Relaxed surfaces of Ga6ON5 (P3m1)

Miller indices refer to the conventional cell with roughly a = 3.2 Å, c = 15.8 Å. A slab's termination, or an adsorbate's site, needn't be the most stable one. Unless it was free, the lattice is the bulk crystal's, which may come from another functional.

A (0001) slab (6 Ga, 5 N and 1 O atoms), relaxed in r2SCAN with the first 4 atoms held:
12
Lattice="3.2059 0 0 -1.6029 2.7763 0 0 0 27.7231" pbc="T T F"
N 1.603 0.925 12.358
Ga 0 0 13
N 0 0 14.954
Ga 0 1.851 15.586
O 0 0 7.297
Ga 0 1.851 7.82
N 0 1.851 9.761
Ga 1.603 0.925 10.417
N 0 1.851 17.533
Ga 1.603 0.925 18.181
N 1.603 0.925 20.147
Ga 0 0 20.824
